Relaxed structures from a DFT study of cyclo[CCCH2CH2CHCHCH2CH] adsorbed on Rh(211)

They can include metastable forms and reference structures, such as a clean host or a free molecule. Learned potentials proposed many of the starting structures, and made any amorphous part.

A slab (C8H9Rh72), relaxed in rev-vdW-DF2 with the first 36 atoms held:
89
Lattice="10.4379 0 0 -2.0876 10.227 0 0 0 25" pbc="T T F"
Rh 9.394 0.852 6
Rh 7.307 2.557 6
Rh 5.219 4.261 6
Rh 3.131 5.966 6
Rh 1.044 7.67 6
Rh -1.044 9.375 6
Rh 3.479 0 6.778
Rh 1.392 1.704 6.778
Rh -0.696 3.409 6.778
Rh 7.654 5.114 6.778
Rh 5.567 6.818 6.778
Rh 3.479 8.523 6.778
Rh 5.915 0.852 7.556
Rh 3.827 2.557 7.556
Rh 1.74 4.261 7.556
Rh -0.348 5.966 7.556
Rh 8.002 7.67 7.556
Rh 5.915 9.375 7.556
Rh 0 0 8.334
Rh 8.35 1.704 8.334
Rh 6.263 3.409 8.334
Rh 4.175 5.114 8.334
Rh 2.088 6.818 8.334
Rh 0 8.523 8.334
Rh 2.436 0.852 9.112
Rh 0.348 2.557 9.112
Rh 8.698 4.261 9.112
Rh 6.611 5.966 9.112
Rh 4.523 7.67 9.112
Rh 2.436 9.375 9.112
Rh 6.959 0 9.89
Rh 4.871 1.704 9.89
Rh 2.783 3.409 9.89
Rh 0.696 5.114 9.89
Rh -1.392 6.818 9.89
Rh 6.959 8.523 9.89
Rh 9.375 0.841 10.644
Rh 7.292 2.544 10.647
Rh 5.204 4.244 10.656
Rh 3.121 5.954 10.65
Rh 1.027 7.659 10.66
Rh -1.06 9.354 10.653
Rh 1.368 1.67 11.398
Rh 9.725 3.388 11.395
Rh 7.634 5.096 11.405
Rh 5.552 6.795 11.402
Rh 3.468 8.5 11.402
Rh 1.362 10.186 11.412
Rh 5.926 0.845 12.189
Rh 3.825 2.548 12.177
Rh 1.743 4.265 12.171
Rh -0.343 5.973 12.177
Rh 7.984 7.672 12.191
Rh 5.926 9.361 12.195
Rh 8.356 1.699 13.005
Rh 6.264 3.402 13.03
Rh 4.171 5.122 13.035
Rh 2.088 6.824 13.027
Rh 0.001 0.05 13.07
Rh 0.01 8.536 13.191
Rh 2.47 0.895 13.72
Rh 0.352 2.59 13.698
Rh 8.68 4.233 13.693
Rh 6.586 5.934 13.703
Rh 4.52 7.653 13.694
Rh 2.459 9.366 13.71
Rh 4.861 1.672 14.421
Rh 2.769 3.397 14.417
Rh 0.67 5.063 14.412
Rh 4.826 10.196 14.415
Rh 9.005 6.679 14.453
Rh 6.957 8.51 14.597
C -0.86 8.719 15.023
C -1.835 9.767 15.006
H 0.142 1.519 15.885
C -0.706 7.789 16.105
C 0.075 0.46 16.21
H 0.295 7.443 16.384
H 8.441 1.008 16.552
C 6.472 9.108 16.635
C 7.211 7.897 16.687
H 6.625 6.98 16.8
H 5.39 9.028 16.806
C 9.155 0.244 16.908
H 0.92 0.306 16.903
C 8.657 7.772 17.186
H 8.742 6.82 17.734
H -1.571 8.569 17.926
H 9.262 0.405 17.998

A slab (C8H9Rh72), relaxed in rev-vdW-DF2 with the first 36 atoms held:
89
Lattice="10.4379 0 0 -2.0876 10.227 0 0 0 25" pbc="T T F"
Rh 9.394 0.852 6
Rh 7.307 2.557 6
Rh 5.219 4.261 6
Rh 3.131 5.966 6
Rh 1.044 7.67 6
Rh -1.044 9.375 6
Rh 3.479 0 6.778
Rh 1.392 1.704 6.778
Rh -0.696 3.409 6.778
Rh 7.654 5.114 6.778
Rh 5.567 6.818 6.778
Rh 3.479 8.523 6.778
Rh 5.915 0.852 7.556
Rh 3.827 2.557 7.556
Rh 1.74 4.261 7.556
Rh -0.348 5.966 7.556
Rh 8.002 7.67 7.556
Rh 5.915 9.375 7.556
Rh 0 0 8.334
Rh 8.35 1.704 8.334
Rh 6.263 3.409 8.334
Rh 4.175 5.114 8.334
Rh 2.088 6.818 8.334
Rh 0 8.523 8.334
Rh 2.436 0.852 9.112
Rh 0.348 2.557 9.112
Rh 8.698 4.261 9.112
Rh 6.611 5.966 9.112
Rh 4.523 7.67 9.112
Rh 2.436 9.375 9.112
Rh 6.959 0 9.89
Rh 4.871 1.704 9.89
Rh 2.783 3.409 9.89
Rh 0.696 5.114 9.89
Rh -1.392 6.818 9.89
Rh 6.959 8.523 9.89
Rh 5.208 4.254 10.647
Rh 3.127 5.959 10.646
Rh 1.038 7.65 10.648
Rh -1.046 9.355 10.644
Rh 9.381 0.835 10.657
Rh 7.291 2.544 10.651
Rh 1.364 1.684 11.403
Rh 9.713 3.376 11.412
Rh 7.633 5.096 11.403
Rh 5.551 6.8 11.402
Rh 3.466 8.497 11.405
Rh 1.378 10.208 11.394
Rh 5.924 0.854 12.173
Rh 3.831 2.567 12.169
Rh 1.727 4.247 12.179
Rh -0.357 5.972 12.192
Rh 8 7.691 12.188
Rh 5.926 9.348 12.194
Rh 6.259 3.433 13.029
Rh 4.173 5.11 13.036
Rh 2.077 6.808 13.036
Rh 0.008 8.525 13.007
Rh 8.323 1.726 13.124
Rh -2.042 10.206 13.091
Rh 2.487 0.851 13.691
Rh 8.683 4.285 13.71
Rh 6.593 5.977 13.703
Rh 4.486 7.638 13.706
Rh 2.428 9.358 13.701
Rh 0.337 2.537 13.815
Rh 4.84 1.676 14.406
Rh 2.772 3.382 14.417
Rh 0.662 5.065 14.416
Rh 9.026 6.774 14.415
Rh 4.785 10.162 14.438
Rh 6.919 8.485 14.54
C 10.224 0.824 14.95
C 8.841 1.126 14.98
C 7.861 0.931 16.014
H 1.612 0.954 16.089
H -0.52 8.87 16.079
C 0.585 0.557 16.215
H 7.245 1.797 16.291
C 7.883 8.4 16.483
C -1.361 9.312 16.644
H 8.122 7.346 16.71
C 6.517 8.757 16.652
H 5.839 7.935 16.906
H 0.133 1.163 17.02
C 6.011 10.128 17.113
H 5.048 9.972 17.624
H -1.048 9.295 17.708
H 8.781 0.317 17.881

A slab (C8H9Rh72), relaxed in rev-vdW-DF2 with the first 36 atoms held:
89
Lattice="10.4379 0 0 -2.0876 10.227 0 0 0 25" pbc="T T F"
Rh 9.394 0.852 6
Rh 7.307 2.557 6
Rh 5.219 4.261 6
Rh 3.131 5.966 6
Rh 1.044 7.67 6
Rh -1.044 9.375 6
Rh 3.479 0 6.778
Rh 1.392 1.704 6.778
Rh -0.696 3.409 6.778
Rh 7.654 5.114 6.778
Rh 5.567 6.818 6.778
Rh 3.479 8.523 6.778
Rh 5.915 0.852 7.556
Rh 3.827 2.557 7.556
Rh 1.74 4.261 7.556
Rh -0.348 5.966 7.556
Rh 8.002 7.67 7.556
Rh 5.915 9.375 7.556
Rh 0 0 8.334
Rh 8.35 1.704 8.334
Rh 6.263 3.409 8.334
Rh 4.175 5.114 8.334
Rh 2.088 6.818 8.334
Rh 0 8.523 8.334
Rh 2.436 0.852 9.112
Rh 0.348 2.557 9.112
Rh 8.698 4.261 9.112
Rh 6.611 5.966 9.112
Rh 4.523 7.67 9.112
Rh 2.436 9.375 9.112
Rh 6.959 0 9.89
Rh 4.871 1.704 9.89
Rh 2.783 3.409 9.89
Rh 0.696 5.114 9.89
Rh -1.392 6.818 9.89
Rh 6.959 8.523 9.89
Rh 9.385 0.839 10.632
Rh 7.287 2.543 10.645
Rh 1.035 7.653 10.65
Rh -1.039 9.356 10.62
Rh 5.206 4.259 10.652
Rh 3.124 5.96 10.651
Rh 1.381 1.688 11.413
Rh 9.723 3.39 11.401
Rh 7.625 5.096 11.405
Rh 5.549 6.803 11.406
Rh 3.46 8.504 11.415
Rh 1.365 10.213 11.424
Rh 5.912 0.845 12.188
Rh 3.806 2.543 12.187
Rh 1.732 4.25 12.178
Rh -0.364 5.972 12.193
Rh 7.999 7.675 12.18
Rh 5.92 9.36 12.211
Rh 8.309 1.748 12.952
Rh 6.229 3.409 13.04
Rh 2.083 6.821 13.049
Rh -0.002 8.515 12.981
Rh -2.083 10.225 12.954
Rh 4.165 5.118 13.055
Rh 8.673 4.26 13.692
Rh 6.592 5.962 13.698
Rh 4.508 7.675 13.708
Rh 2.42 9.374 13.707
Rh 0.261 2.511 13.784
Rh 2.377 0.791 13.887
Rh 4.83 1.651 14.425
Rh 2.74 3.38 14.416
Rh 0.649 5.047 14.406
Rh -1.357 6.785 14.432
Rh 7.043 0.071 14.463
Rh 6.985 8.559 14.567
C 10.154 0.724 14.85
C 8.867 0.308 15.379
C 1.006 0.449 15.544
H 1.37 1.303 16.144
C 8.511 8.22 16.136
H -1.39 7.212 16.287
H 0.063 9.005 16.298
C -0.967 9.383 16.389
C 7.165 8.134 16.646
H 6.808 7.116 16.837
C 8.687 0.382 16.895
H 7.788 0.971 17.144
H 9.54 0.93 17.331
H -1.084 9.688 17.45
H 5.412 8.911 17.543
C 6.475 9.19 17.48
H 6.867 9.167 18.516

A slab (C8H9Rh72), relaxed in rev-vdW-DF2 with the first 36 atoms held:
89
Lattice="10.4379 0 0 -2.0876 10.227 0 0 0 25" pbc="T T F"
Rh 9.394 0.852 6
Rh 7.307 2.557 6
Rh 5.219 4.261 6
Rh 3.131 5.966 6
Rh 1.044 7.67 6
Rh -1.044 9.375 6
Rh 3.479 0 6.778
Rh 1.392 1.704 6.778
Rh -0.696 3.409 6.778
Rh 7.654 5.114 6.778
Rh 5.567 6.818 6.778
Rh 3.479 8.523 6.778
Rh 5.915 0.852 7.556
Rh 3.827 2.557 7.556
Rh 1.74 4.261 7.556
Rh -0.348 5.966 7.556
Rh 8.002 7.67 7.556
Rh 5.915 9.375 7.556
Rh 0 0 8.334
Rh 8.35 1.704 8.334
Rh 6.263 3.409 8.334
Rh 4.175 5.114 8.334
Rh 2.088 6.818 8.334
Rh 0 8.523 8.334
Rh 2.436 0.852 9.112
Rh 0.348 2.557 9.112
Rh 8.698 4.261 9.112
Rh 6.611 5.966 9.112
Rh 4.523 7.67 9.112
Rh 2.436 9.375 9.112
Rh 6.959 0 9.89
Rh 4.871 1.704 9.89
Rh 2.783 3.409 9.89
Rh 0.696 5.114 9.89
Rh -1.392 6.818 9.89
Rh 6.959 8.523 9.89
Rh 3.126 5.956 10.647
Rh 9.383 0.836 10.656
Rh 7.293 2.545 10.657
Rh 5.215 4.253 10.655
Rh 1.035 7.662 10.661
Rh -1.054 9.361 10.666
Rh 1.369 1.678 11.389
Rh 9.723 3.385 11.396
Rh 7.638 5.094 11.398
Rh 5.54 6.802 11.395
Rh 3.449 8.511 11.419
Rh 1.368 10.195 11.421
Rh 5.903 0.848 12.19
Rh 3.838 2.535 12.18
Rh 1.745 4.26 12.16
Rh -0.355 5.961 12.168
Rh 7.991 7.663 12.174
Rh 5.922 9.38 12.179
Rh 8.345 1.688 13.028
Rh 6.258 3.393 13.04
Rh 4.18 5.108 13.028
Rh 2.102 6.806 13.014
Rh 0.064 8.494 13.13
Rh 8.343 10.216 13.124
Rh 2.4 0.94 13.725
Rh 0.3 2.604 13.687
Rh 8.676 4.224 13.697
Rh 6.575 5.94 13.698
Rh 4.531 7.655 13.696
Rh 2.463 9.363 13.808
Rh 2.759 3.468 14.402
Rh 0.663 5.079 14.4
Rh 8.966 6.769 14.402
Rh 6.894 8.453 14.444
Rh 4.888 10.197 14.418
Rh 4.776 1.657 14.503
C -1.076 9.795 14.889
C -0.646 8.458 15.136
C 1.449 0.752 15.607
H 0.641 1.487 15.777
H 1.972 7.275 15.957
C 2.311 9.386 15.955
C 3.996 0.55 16.203
H 3.382 9.252 16.207
C 0.034 8.086 16.44
C 1.57 8.162 16.482
C 2.57 0.892 16.646
H -0.223 7.037 16.692
H 4.744 1.111 16.807
H 2.566 1.957 16.934
H -0.416 8.697 17.239
H 1.865 8.036 17.545
H 2.326 0.334 17.574

A slab (C8H9Rh72), relaxed in rev-vdW-DF2 with the first 36 atoms held:
89
Lattice="10.4379 0 0 -2.0876 10.227 0 0 0 25" pbc="T T F"
Rh 9.394 0.852 6
Rh 7.307 2.557 6
Rh 5.219 4.261 6
Rh 3.131 5.966 6
Rh 1.044 7.67 6
Rh -1.044 9.375 6
Rh 3.479 0 6.778
Rh 1.392 1.704 6.778
Rh -0.696 3.409 6.778
Rh 7.654 5.114 6.778
Rh 5.567 6.818 6.778
Rh 3.479 8.523 6.778
Rh 5.915 0.852 7.556
Rh 3.827 2.557 7.556
Rh 1.74 4.261 7.556
Rh -0.348 5.966 7.556
Rh 8.002 7.67 7.556
Rh 5.915 9.375 7.556
Rh 0 0 8.334
Rh 8.35 1.704 8.334
Rh 6.263 3.409 8.334
Rh 4.175 5.114 8.334
Rh 2.088 6.818 8.334
Rh 0 8.523 8.334
Rh 2.436 0.852 9.112
Rh 0.348 2.557 9.112
Rh 8.698 4.261 9.112
Rh 6.611 5.966 9.112
Rh 4.523 7.67 9.112
Rh 2.436 9.375 9.112
Rh 6.959 0 9.89
Rh 4.871 1.704 9.89
Rh 2.783 3.409 9.89
Rh 0.696 5.114 9.89
Rh -1.392 6.818 9.89
Rh 6.959 8.523 9.89
Rh 9.384 0.842 10.659
Rh 7.295 2.545 10.657
Rh 5.211 4.249 10.668
Rh 3.123 5.956 10.659
Rh 1.036 7.659 10.652
Rh -1.058 9.363 10.652
Rh 1.387 1.69 11.391
Rh 9.725 3.39 11.424
Rh 7.649 5.076 11.432
Rh 5.556 6.791 11.403
Rh 3.468 8.514 11.388
Rh 1.369 10.21 11.397
Rh 5.901 0.857 12.177
Rh 3.815 2.568 12.177
Rh 1.721 4.28 12.22
Rh -0.352 5.96 12.19
Rh 8.01 7.651 12.189
Rh 5.911 9.371 12.177
Rh 8.318 1.692 13.032
Rh 6.258 3.405 13.049
Rh 4.161 5.11 13.049
Rh 2.096 6.842 13.009
Rh 0.009 8.527 13.018
Rh -2.085 10.211 13.031
Rh 2.43 0.836 13.682
Rh 0.285 2.471 13.705
Rh 6.59 5.954 13.7
Rh 4.507 7.67 13.698
Rh 2.432 9.375 13.698
Rh 8.683 4.238 13.857
Rh 4.822 1.674 14.424
Rh 8.969 6.887 14.441
Rh 6.898 8.49 14.41
Rh 4.826 10.189 14.417
Rh 2.739 3.34 14.511
Rh 0.769 5.268 14.588
C 0.02 3.313 15.472
C 1.32 3.673 15.886
C 9.142 3.722 15.92
H 8.408 2.933 16.132
C -0.458 6.081 16.281
H -1.028 7.087 16.262
H 1.268 7.34 16.266
C 0.946 6.311 16.465
C 9.138 4.934 16.853
H 8.104 5.288 16.976
H 2.9 5.822 17.109
C 1.711 4.025 17.308
C 1.871 5.553 17.394
H 2.656 3.533 17.584
H -0.944 4.647 17.861
H 0.943 3.649 18.004
H 1.727 5.904 18.435
